Relaxed surfaces of ScZrBi2 (P-3m1)

Miller indices refer to the conventional cell with roughly a = 4.2 Å, c = 7.0 Å. A slab's termination, or an adsorbate's site, needn't be the most stable one. Unless it was free, the lattice is the bulk crystal's, which may come from another functional.

A (10-10) slab with H added as an adsorbate (Bi8HSc4Zr4), relaxed in RPBE with the first 8 atoms held:
17
Lattice="4.3191 7.0297 0 -4.3191 7.0297 0 0 0 21.2341" pbc="T T F"
Bi 0 5.174 6.192
Bi 0 12.204 6.192
Sc -2.16 6.845 7.535
Sc 2.16 6.845 7.535
Zr -2.16 3.688 7.71
Zr 2.16 3.688 7.71
Bi 0 1.679 8.554
Bi 0 8.709 8.554
Bi -2.216 5.357 10.133
Bi 2.216 5.357 10.133
Zr 0 10.341 11.024
Sc 0 0.204 11.217
Zr 0 3.524 11.171
Sc 0 6.998 11.4
H 0 5.153 12.359
Bi -2.156 8.878 12.517
Bi 2.156 8.878 12.517

A (10-10) slab with NH added as an adsorbate (Bi8HNSc4Zr4), relaxed in RPBE with the first 8 atoms held:
18
Lattice="4.3191 7.0297 0 -4.3191 7.0297 0 0 0 21.2341" pbc="T T F"
Bi 0 5.174 6.192
Bi 0 12.204 6.192
Sc -2.16 6.845 7.535
Sc 2.16 6.845 7.535
Zr -2.16 3.688 7.71
Zr 2.16 3.688 7.71
Bi 0 1.679 8.554
Bi 0 8.709 8.554
Bi -2.104 5.342 10.14
Bi 2.104 5.342 10.139
Zr 0 3.283 11.04
Sc 0.001 7.261 11.219
Zr 0 10.719 11.533
Sc -0.001 13.959 11.641
Bi -2.18 8.874 12.603
Bi 2.18 8.873 12.605
N -0.001 12.243 12.809
H -0.005 12.298 13.833
